Relaxed surfaces of TiCr3Ge2C2 (P3m1)

Miller indices refer to the conventional cell with roughly a = 3.0 Å, c = 12.1 Å. A slab's termination, or an adsorbate's site, needn't be the most stable one. Unless it was free, the lattice is the bulk crystal's, which may come from another functional.

A (01-16) slab (32 C, 48 Cr, 32 Ge and 16 Ti atoms), relaxed in PBEsol with the first 52 atoms held:
128
Lattice="5.8979 0 0 0 19.495 0 0 0 26.3914" pbc="T T F"
C 0.001 0.029 10.743
C 2.95 0.029 10.743
C 1.474 9.673 10.877
C 4.423 9.673 10.877
Ge 1.476 5.182 11.078
Ge 4.425 5.182 11.078
Cr 1.475 11.638 11.134
Cr 4.423 11.638 11.134
Ti 1.475 18.116 11.157
Ti 4.424 18.116 11.157
Cr -0.001 3.314 12.081
Cr 2.948 3.314 12.081
Cr 2.948 9.737 12.181
Cr 5.897 9.737 12.181
C 1.473 2.042 12.32
C 4.422 2.042 12.32
Ge 0.001 16.146 12.287
Ge 2.95 16.146 12.287
C 0.001 11.686 12.454
C 2.95 11.686 12.454
Ti 0 0.634 12.734
Ti 2.949 0.634 12.734
Ge 2.948 7.194 12.655
Ge 5.897 7.194 12.655
Cr 0 13.65 12.711
Cr 2.949 13.65 12.711
Cr 1.475 5.326 13.658
Cr 4.424 5.326 13.658
Cr 1.476 11.749 13.758
Cr 4.425 11.749 13.758
C 0.001 4.054 13.896
C 2.95 4.054 13.896
Ge 1.473 18.159 13.864
Ge 4.422 18.159 13.864
C 1.474 13.698 14.031
C 4.423 13.698 14.031
Ge 1.476 9.207 14.232
Ge 4.425 9.207 14.232
Ti 1.475 2.647 14.311
Ti 4.424 2.647 14.311
Cr 1.475 15.663 14.287
Cr 4.423 15.663 14.287
Cr -0.001 7.339 15.234
Cr 2.948 7.339 15.234
Cr 2.948 13.762 15.334
Cr 5.897 13.762 15.334
Ge 0.001 0.677 15.441
Ge 2.95 0.677 15.441
C 1.473 6.067 15.473
C 4.422 6.067 15.473
C 0.001 15.711 15.608
C 2.95 15.711 15.608
Ge 1.474 10.04 7.388
Ge 4.423 10.04 7.388
C 0 15.464 7.479
C 2.949 15.464 7.479
Cr 1.474 16.696 7.511
Cr 4.423 16.696 7.511
Cr 1.475 3.885 7.681
Cr 4.424 3.885 7.681
Ge 1.472 1.179 7.781
Ge 4.421 1.179 7.781
C 1.473 5.799 7.787
C 4.422 5.799 7.787
Ti 1.474 14.131 8.025
Ti 4.423 14.131 8.025
Cr 1.474 7.663 8.154
Cr 4.423 7.663 8.154
Ge 0 11.956 8.79
Ge 2.948 11.956 8.79
Cr 0 18.891 8.94
Cr 2.949 18.891 8.94
Cr 2.948 5.727 9.021
Cr 5.897 5.727 9.021
C 1.474 17.581 9.175
C 4.423 17.581 9.175
C 2.948 7.672 9.36
C 5.897 7.672 9.36
Ge 0 3.113 9.495
Ge 2.949 3.113 9.495
Cr 0 9.606 9.589
Cr 2.949 9.606 9.589
Ti 0 16.132 9.583
Ti 2.949 16.132 9.583
Cr 1.476 1.322 10.504
Cr 4.424 1.322 10.504
Cr 1.474 7.72 10.701
Cr 4.423 7.72 10.701
Ge 1.474 14.076 10.657
Ge 4.423 14.076 10.657
Ge 0.001 11.244 15.733
Ge 2.95 11.244 15.733
Cr 0.001 17.65 15.802
Cr 2.949 17.65 15.802
Ti -0.001 4.66 15.874
Ti 2.948 4.66 15.874
Cr 1.474 9.364 16.78
Cr 4.422 9.364 16.78
Cr 1.475 15.739 16.903
Cr 4.424 15.739 16.903
Ge 1.475 2.758 17.049
Ge 4.424 2.758 17.049
C -0.001 8.066 17.057
C 2.948 8.066 17.057
C 1.475 17.682 17.148
C 4.424 17.682 17.148
Cr 1.475 0.133 17.466
Cr 4.424 0.133 17.466
Ti 1.474 6.659 17.489
Ti 4.423 6.659 17.489
Ge 1.474 13.371 17.674
Ge 4.423 13.371 17.674
Cr 0 11.302 18.076
Cr 2.949 11.302 18.076
Cr 0.001 17.691 18.347
Cr 2.95 17.691 18.347
C 0.001 0.057 18.731
C 2.95 0.057 18.731
Ge 2.946 4.668 18.738
Ge 5.895 4.668 18.738
C 1.474 10.197 18.684
C 4.423 10.197 18.684
Cr 0.001 1.949 18.814
Cr 2.95 1.949 18.814
Ti -0.001 8.8 18.969
Ti 2.948 8.8 18.969
Ge 0.001 15.325 19.117
Ge 2.95 15.325 19.117

A (01-13) slab (40 C, 60 Cr, 40 Ge and 20 Ti atoms), relaxed in PBEsol with the first 64 atoms held:
160
Lattice="5.8979 0 0 0 28.5289 0 0 0 24.6203" pbc="T T F"
C 0.001 0.386 10.805
C 2.95 0.386 10.805
C 1.474 14.65 10.805
C 4.423 14.65 10.805
Cr 0 2.154 11.698
Cr 2.949 2.154 11.698
Ti 1.475 6.883 11.714
Ti 4.424 6.883 11.714
Ge 2.948 11.723 11.66
Ge 5.897 11.723 11.66
Cr 1.475 16.419 11.698
Cr 4.423 16.419 11.698
Ti 0 21.148 11.714
Ti 2.949 21.148 11.714
Ge 1.476 25.987 11.66
Ge 4.425 25.987 11.66
C 0.001 8.348 11.79
C 2.95 8.348 11.79
C 1.473 22.613 11.79
C 4.422 22.613 11.79
Cr 1.475 9.628 11.986
Cr 4.424 9.628 11.986
Cr -0.001 23.892 11.986
Cr 2.948 23.892 11.986
Cr 1.476 0.014 12.056
Cr 4.425 0.014 12.056
Ge 0.001 4.65 12.127
Ge 2.95 4.65 12.127
Cr 2.948 14.279 12.056
Cr 5.897 14.279 12.056
Ge 1.473 18.914 12.127
Ge 4.422 18.914 12.127
C 1.474 1.762 12.96
C 4.423 1.762 12.96
C 0.001 16.026 12.96
C 2.95 16.026 12.96
Ge 1.476 13.098 13.815
Ge 4.425 13.098 13.815
Ge 2.948 27.363 13.815
Ge 5.897 27.363 13.815
Cr 1.475 3.53 13.853
Cr 4.423 3.53 13.853
Ti 0 8.259 13.869
Ti 2.949 8.259 13.869
C 1.473 9.724 13.945
C 4.422 9.724 13.945
Cr 0 17.795 13.853
Cr 2.949 17.795 13.853
Ti 1.475 22.523 13.869
Ti 4.424 22.523 13.869
C 0.001 23.989 13.945
C 2.95 23.989 13.945
Cr -0.001 11.003 14.141
Cr 2.948 11.003 14.141
Cr 1.475 25.268 14.141
Cr 4.424 25.268 14.141
Cr 2.948 1.39 14.211
Cr 5.897 1.39 14.211
Cr 1.476 15.654 14.211
Cr 4.425 15.654 14.211
Ge 1.473 6.026 14.282
Ge 4.422 6.026 14.282
Ge 0.001 20.29 14.282
Ge 2.95 20.29 14.282
Ge 0.008 9.014 7.266
Ge 2.957 9.014 7.266
Ge 1.466 23.278 7.266
Ge 4.415 23.278 7.266
Ti 1.49 4.243 7.439
Ti 4.439 4.243 7.439
C 0.014 5.679 7.404
C 2.963 5.679 7.404
Ti 2.933 18.507 7.439
Ti 5.882 18.507 7.439
C 1.46 19.944 7.404
C 4.409 19.944 7.404
Ge 0.032 1.923 7.496
Ge 2.981 1.923 7.496
Ge 1.442 16.187 7.496
Ge 4.391 16.187 7.496
Cr 1.476 13.783 7.554
Cr 4.425 13.783 7.554
Cr 2.948 28.047 7.554
Cr 5.897 28.047 7.554
Cr 1.486 6.918 7.745
Cr 4.435 6.918 7.745
Cr 2.937 21.182 7.745
Cr 5.886 21.182 7.745
Cr 0.061 11.518 7.907
Cr 3.01 11.518 7.907
Cr 1.414 25.783 7.907
Cr 4.363 25.783 7.907
C 2.947 13.329 8.68
C 5.895 13.329 8.68
C 1.477 27.593 8.68
C 4.426 27.593 8.68
Ge 1.498 10.302 9.494
Ge 4.447 10.302 9.494
Ge 2.926 24.566 9.494
Ge 5.875 24.566 9.494
Cr 1.474 0.815 9.564
Cr 4.423 0.815 9.564
Ti 0.008 5.527 9.572
Ti 2.957 5.527 9.572
C 1.482 7 9.645
C 4.43 7 9.645
Cr 0.001 15.08 9.564
Cr 2.949 15.08 9.564
Ti 1.467 19.791 9.572
Ti 4.416 19.791 9.572
C 2.942 21.265 9.645
C 5.891 21.265 9.645
Ge 1.476 3.25 9.881
Ge 4.425 3.25 9.881
Cr 0.006 8.292 9.866
Cr 2.955 8.292 9.866
Ge 2.947 17.515 9.881
Ge 5.896 17.515 9.881
Cr 1.468 22.557 9.866
Cr 4.417 22.557 9.866
Cr 1.478 12.906 9.95
Cr 4.427 12.906 9.95
Cr 2.945 27.17 9.95
Cr 5.894 27.17 9.95
C 0 3.088 15.108
C 2.949 3.088 15.108
C 1.474 17.352 15.108
C 4.423 17.352 15.108
Cr 0 4.82 16.036
Cr 2.949 4.82 16.036
Ti 1.474 9.624 16.05
Ti 4.423 9.624 16.05
Cr 1.475 12.314 16.014
Cr 4.424 12.314 16.014
Cr 1.475 19.085 16.036
Cr 4.424 19.085 16.036
Ti 0 23.889 16.05
Ti 2.949 23.889 16.05
Cr 0 26.579 16.014
Cr 2.949 26.579 16.014
Cr 1.474 2.696 16.23
Cr 4.423 2.696 16.23
C 0 11.089 16.219
C 2.949 11.089 16.219
Cr 0 16.96 16.23
Cr 2.949 16.96 16.23
C 1.474 25.353 16.219
C 4.423 25.353 16.219
Ge 1.473 0.212 16.284
Ge 4.422 0.212 16.284
Ge 0.001 14.476 16.284
Ge 2.95 14.476 16.284
Ge 0 7.367 16.596
Ge 2.949 7.367 16.596
Ge 1.474 21.631 16.596
Ge 4.423 21.631 16.596
C 1.474 4.407 17.049
C 4.423 4.408 17.048
C 0 18.672 17.049
C 2.949 18.672 17.048

A (01-14) slab (24 C, 36 Cr, 24 Ge and 12 Ti atoms, net moment 4 μB), relaxed in PBEsol with the first 36 atoms held:
96
Lattice="5.8979 0 0 0 15.788 0 0 0 26.4257" pbc="T T F"
Ge 2.948 13.076 11.244
Ge 5.897 13.076 11.244
Cr 2.948 15.662 11.287
Cr 5.897 15.662 11.287
C 0.001 9.751 11.833
C 2.95 9.751 11.833
C 0.001 1.729 11.945
C 2.95 1.729 11.945
Cr 1.475 11.045 11.853
Cr 4.424 11.045 11.853
Ti 1.475 8.289 11.958
Ti 4.424 8.289 11.958
Cr 0 3.602 12.588
Cr 2.949 3.602 12.588
Ge 0.001 6.133 12.672
Ge 2.95 6.133 12.672
Cr 1.476 1.531 13.234
Cr 4.425 1.531 13.234
Ge 1.476 14.733 13.191
Ge 4.425 14.733 13.191
C 1.473 11.408 13.78
C 4.422 11.408 13.78
Cr -0.001 12.702 13.8
Cr 2.948 12.702 13.8
C 1.474 3.386 13.892
C 4.423 3.386 13.892
Ti 0 9.946 13.905
Ti 2.949 9.946 13.905
Cr 1.475 5.26 14.535
Cr 4.423 5.26 14.535
Ge 1.473 7.79 14.619
Ge 4.422 7.79 14.619
Ge 2.948 0.602 15.139
Ge 5.897 0.602 15.139
Cr 2.948 3.188 15.181
Cr 5.897 3.188 15.181
Ge 2.691 9.899 7.395
Cr 2.926 12.471 7.656
C 2.952 6.438 7.837
C 0.007 6.522 7.83
Ti 1.459 5.049 8.086
Ti 4.441 5.051 8.087
Cr 1.553 7.708 8.054
Cr 4.359 7.703 8.068
C 2.945 14.325 8.121
C 5.894 14.297 8.255
Ge 0 2.718 8.437
Ge 2.955 2.716 8.438
Cr 2.949 0.299 8.814
Cr 5.894 0.321 8.84
Ge 4.507 11.314 9.12
Ge 1.357 11.393 9.205
Cr 1.457 14.044 9.314
Cr 4.434 14.032 9.307
C 1.475 8.111 9.907
C 4.425 8.121 9.908
Cr 2.95 9.421 9.934
C 1.48 0.108 9.999
C 4.415 0.097 10.001
Ti 2.954 6.63 10.036
Ti 0.001 6.653 10.006
Cr 0.012 9.451 9.956
Cr 1.472 1.961 10.627
Cr 4.427 1.956 10.626
Ge 1.465 4.418 10.638
Ge 4.432 4.415 10.637
C 0 5.019 15.816
C 2.948 13.052 15.759
C 5.897 13.053 15.755
Cr 1.476 14.359 15.764
Cr 4.42 14.359 15.763
C 2.949 5.009 15.853
Ti 1.477 11.6 15.858
Ti 4.42 11.6 15.858
Cr 5.897 6.877 16.427
Cr 2.949 6.824 16.555
Ge 2.948 9.497 16.617
Ge 5.897 9.512 16.557
Cr 1.431 4.744 17.06
Cr 4.466 4.744 17.059
Cr 5.897 0.134 17.443
Ge 1.501 2.271 17.363
Ge 4.395 2.272 17.363
Cr 2.948 0.129 17.451
C 1.505 6.553 17.82
C 4.392 6.553 17.821
Ti 2.948 13.249 17.845
Ti 5.897 13.249 17.839
C 1.473 14.718 17.806
C 4.423 14.718 17.806
Cr 1.393 8.454 18.22
Cr 4.503 8.454 18.219
Ge 1.499 11.024 18.659
Ge 4.4 11.024 18.659
Cr 0 6.205 18.868
Ge 0 3.809 18.98

A (10-13) slab (40 C, 60 Cr, 40 Ge and 20 Ti atoms), relaxed in PBEsol with the first 64 atoms held:
160
Lattice="5.8979 0 0 0 28.5182 0 0 0 24.6845" pbc="T T F"
C 1.473 13.439 10.867
C 4.422 13.439 10.867
C 0.001 27.698 10.867
C 2.95 27.698 10.867
Ge 1.476 2.094 11.716
Ge 4.425 2.094 11.716
Cr 0 6.787 11.679
Cr 2.949 6.787 11.679
Ti 1.475 11.515 11.662
Ti 4.424 11.515 11.662
Ge 2.948 16.353 11.716
Ge 5.897 16.353 11.716
Cr 1.475 21.047 11.679
Cr 4.423 21.047 11.679
Ti 0 25.775 11.662
Ti 2.949 25.775 11.662
C 1.474 5.478 11.855
C 4.423 5.478 11.855
C 0.001 19.737 11.855
C 2.95 19.737 11.855
Cr 2.948 4.187 12.044
Cr 5.897 4.187 12.044
Ge 1.473 8.825 11.967
Ge 4.422 8.825 11.967
Cr 1.476 18.446 12.044
Cr 4.425 18.446 12.044
Ge 0.001 23.084 11.967
Ge 2.95 23.084 11.967
Cr -0.001 13.8 12.109
Cr 2.948 13.8 12.109
Cr 1.475 28.059 12.109
Cr 4.424 28.059 12.109
C 0.001 12.064 13.023
C 2.95 12.064 13.023
C 1.473 26.323 13.023
C 4.422 26.323 13.023
Cr 1.475 5.413 13.835
Cr 4.423 5.413 13.835
Ti 0 10.141 13.818
Ti 2.949 10.141 13.818
Cr 0 19.672 13.835
Cr 2.949 19.672 13.835
Ti 1.475 24.4 13.818
Ti 4.424 24.4 13.818
Ge 2.948 0.719 13.872
Ge 5.897 0.719 13.872
Ge 1.476 14.978 13.872
Ge 4.425 14.978 13.872
C 0.001 4.103 14.011
C 2.95 4.103 14.011
C 1.474 18.362 14.011
C 4.423 18.362 14.011
Ge 0.001 7.451 14.122
Ge 2.95 7.451 14.122
Ge 1.473 21.71 14.122
Ge 4.422 21.71 14.122
Cr 1.476 2.812 14.2
Cr 4.425 2.812 14.2
Cr 2.948 17.071 14.2
Cr 5.897 17.071 14.2
Cr 1.475 12.425 14.265
Cr 4.424 12.425 14.265
Cr -0.001 26.684 14.265
Cr 2.948 26.684 14.265
Ti 0.003 0.012 7.314
Ti 2.952 0.012 7.314
Ge 1.473 4.836 7.312
Ge 4.422 4.836 7.312
Ti 1.471 14.271 7.314
Ti 4.42 14.271 7.314
Ge 0.001 19.095 7.312
Ge 2.95 19.095 7.312
Ge 1.477 11.604 7.356
Ge 4.426 11.604 7.356
Ge 2.947 25.863 7.356
Ge 5.895 25.863 7.356
C 1.476 8.175 7.533
C 4.425 8.175 7.533
C 2.947 22.434 7.533
C 5.896 22.434 7.533
Cr 0.002 9.435 7.626
Cr 2.951 9.435 7.626
Cr 1.473 23.694 7.626
Cr 4.422 23.694 7.626
Cr 0.002 6.879 7.841
Cr 2.95 6.879 7.841
Cr 1.473 21.138 7.841
Cr 4.422 21.138 7.841
Cr 1.477 2.326 7.951
Cr 4.426 2.326 7.951
Cr 2.947 16.586 7.951
Cr 5.896 16.586 7.951
C 1.477 0.484 8.639
C 4.426 0.484 8.639
C 2.946 14.743 8.639
C 5.895 14.743 8.639
Ti 2.946 12.859 9.485
Ti 5.895 12.859 9.485
Ti 1.477 27.118 9.485
Ti 4.426 27.118 9.485
Ge 0.001 3.51 9.563
Ge 2.95 3.51 9.563
Cr 1.475 8.155 9.577
Cr 4.424 8.155 9.577
Ge 1.473 17.769 9.563
Ge 4.422 17.769 9.563
Cr 2.948 22.414 9.577
Cr 5.897 22.414 9.577
C 0 6.825 9.709
C 2.949 6.825 9.709
C 1.474 21.084 9.709
C 4.423 21.084 9.709
Ge 0.001 10.245 9.817
Ge 2.95 10.245 9.817
Ge 1.473 24.504 9.817
Ge 4.422 24.504 9.817
Cr 0.003 0.888 9.887
Cr 2.951 0.888 9.887
Cr 1.474 5.528 9.912
Cr 4.423 5.528 9.912
Cr 1.472 15.147 9.887
Cr 4.421 15.147 9.887
Cr 0 19.788 9.912
Cr 2.949 19.788 9.912
C 1.474 10.671 15.175
C 4.423 10.671 15.175
C 0 24.93 15.175
C 2.949 24.93 15.175
Cr 0.001 4.087 15.897
Cr 2.95 4.087 15.897
Cr 1.474 18.346 15.897
Cr 4.423 18.346 15.897
Cr 0.001 1.537 16.089
Cr 2.95 1.537 16.089
Cr 1.474 15.796 16.089
Cr 4.423 15.796 16.089
C 1.475 2.792 16.209
C 4.424 2.792 16.209
C 2.948 17.051 16.209
C 5.897 17.051 16.209
Ti 1.475 8.861 16.269
Ti 4.423 8.861 16.269
Cr 0 11.17 16.287
Cr 2.949 11.17 16.287
Ti 0 23.12 16.269
Ti 2.949 23.12 16.269
Cr 1.475 25.429 16.287
Cr 4.423 25.429 16.287
Ge 1.476 6.115 16.404
Ge 4.425 6.115 16.404
Ge 0 13.651 16.378
Ge 2.949 13.651 16.378
Ge 2.948 20.374 16.404
Ge 5.896 20.374 16.404
Ge 1.475 27.91 16.378
Ge 4.424 27.91 16.378
C 0 9.725 17.291
C 2.949 9.725 17.291
C 1.474 23.984 17.291
C 4.423 23.984 17.291

A (10-11) slab (40 C, 60 Cr, 40 Ge and 20 Ti atoms), relaxed in PBEsol with the first 60 atoms held:
160
Lattice="5.8979 0 0 0 24.5825 0 0 0 28.0602" pbc="T T F"
Cr 1.475 1.24 11.97
Cr 4.424 1.24 11.97
Cr -0.001 13.531 11.97
Cr 2.948 13.531 11.97
C 0.001 6.18 12.15
C 2.95 6.18 12.15
C 1.474 18.471 12.15
C 4.423 18.471 12.15
Ti 1.475 11.235 12.352
Ti 4.424 11.235 12.352
Ti 0 23.527 12.352
Ti 2.949 23.527 12.352
Cr 1.476 5.038 12.78
Cr 4.425 5.038 12.78
Cr 2.948 17.329 12.78
Cr 5.897 17.329 12.78
Ge 2.948 2.962 13.207
Ge 5.897 2.962 13.207
Ge 1.476 15.253 13.207
Ge 4.425 15.253 13.207
C 0.001 12.227 13.434
C 2.95 12.227 13.434
C 1.473 24.518 13.434
C 4.422 24.518 13.434
Ge 1.473 8.823 13.581
Ge 4.422 8.823 13.581
Ge 0.001 21.114 13.581
Ge 2.95 21.114 13.581
Cr 0 6.814 14.027
Cr 2.949 6.814 14.027
Cr 1.475 19.105 14.027
Cr 4.423 19.105 14.027
Cr -0.001 0.709 14.471
Cr 2.948 0.709 14.471
Cr 1.475 13.001 14.471
Cr 4.424 13.001 14.471
C 1.474 5.649 14.651
C 4.423 5.649 14.651
C 0.001 17.94 14.651
C 2.95 17.94 14.651
Ti 0 10.705 14.853
Ti 2.949 10.705 14.853
Ti 1.475 22.996 14.853
Ti 4.424 22.996 14.853
Cr 2.948 4.507 15.281
Cr 5.897 4.507 15.281
Cr 1.476 16.798 15.281
Cr 4.425 16.798 15.281
Ge 1.476 2.431 15.708
Ge 4.425 2.431 15.708
Ge 2.948 14.723 15.708
Ge 5.897 14.723 15.708
C 1.473 11.696 15.935
C 4.422 11.696 15.935
C 0.001 23.987 15.935
C 2.95 23.987 15.935
Ge 0.001 8.292 16.082
Ge 2.95 8.292 16.082
Ge 1.473 20.583 16.082
Ge 4.422 20.583 16.082
Ti 1.475 12.276 7.437
Ti 4.424 12.276 7.437
Ti 0 24.567 7.437
Ti 2.949 24.567 7.437
Ge 1.476 9.799 8.24
Ge 4.425 9.799 8.24
Ge 2.948 22.09 8.24
Ge 5.897 22.09 8.24
C 1.475 1.015 8.36
C 4.424 1.015 8.36
C 0 13.307 8.36
C 2.949 13.307 8.36
Cr 0.001 7.906 9.279
Cr 2.95 7.906 9.279
Cr 1.473 20.197 9.279
Cr 4.422 20.197 9.279
Cr 0 1.658 9.49
Cr 2.949 1.658 9.49
Cr 1.474 13.949 9.49
Cr 4.423 13.949 9.49
C 1.475 6.707 9.622
C 4.424 6.707 9.622
C 2.948 18.998 9.622
C 5.897 18.998 9.622
Ti 2.948 11.706 9.832
Ti 5.897 11.706 9.832
Ti 1.475 23.997 9.832
Ti 4.424 23.997 9.832
Cr 0.001 5.599 10.369
Cr 2.95 5.599 10.369
Cr 1.474 17.89 10.369
Cr 4.423 17.89 10.369
Ge 1.476 3.534 10.514
Ge 4.425 3.534 10.514
Ge 2.947 15.826 10.514
Ge 5.896 15.826 10.514
C 0 0.43 10.923
C 2.949 0.43 10.923
C 1.474 12.721 10.923
C 4.423 12.721 10.923
Ge 0.002 9.402 11.07
Ge 2.95 9.402 11.07
Ge 1.473 21.693 11.07
Ge 4.422 21.693 11.07
Cr 1.475 7.384 11.563
Cr 4.424 7.384 11.563
Cr 2.948 19.675 11.563
Cr 5.897 19.675 11.563
Cr 1.475 6.309 16.471
Cr 4.424 6.309 16.471
Cr 0 18.6 16.471
Cr 2.949 18.6 16.471
Cr 1.475 0.219 16.943
Cr 4.424 0.219 16.943
Cr 2.948 12.511 16.943
Cr 5.897 12.511 16.943
C 0 5.18 17.115
C 2.949 5.18 17.115
C 1.474 17.471 17.115
C 4.423 17.471 17.115
Ti 1.473 10.209 17.462
Ti 4.422 10.209 17.462
Ti 0.001 22.5 17.462
Ti 2.95 22.5 17.462
Cr 1.475 3.997 17.705
Cr 4.423 3.997 17.705
Cr 0 16.288 17.705
Cr 2.949 16.288 17.705
Ge 0.001 1.983 18.083
Ge 2.95 1.983 18.083
Ge 1.474 14.275 18.083
Ge 4.423 14.275 18.083
C 2.948 11.183 18.528
C 5.897 11.183 18.528
C 1.476 23.474 18.528
C 4.425 23.474 18.528
Ge 1.476 7.844 18.675
Ge 4.424 7.844 18.675
Ge 2.948 20.135 18.675
Ge 5.897 20.135 18.675
Cr 0 5.805 18.877
Cr 2.949 5.805 18.877
Cr 1.474 18.096 18.877
Cr 4.423 18.096 18.877
Cr 1.473 12.206 19.254
Cr 4.422 12.206 19.254
Cr 0.002 24.497 19.254
Cr 2.951 24.497 19.254
C 1.474 4.729 19.603
C 4.423 4.729 19.603
C 0 17.02 19.603
C 2.949 17.02 19.603
Cr -0.001 3.503 19.968
Cr 2.948 3.503 19.968
Cr 1.475 15.795 19.968
Cr 4.424 15.795 19.968
Ge 1.475 1.534 20.564
Ge 4.424 1.534 20.564
Ge 2.948 13.825 20.564
Ge 5.897 13.825 20.564
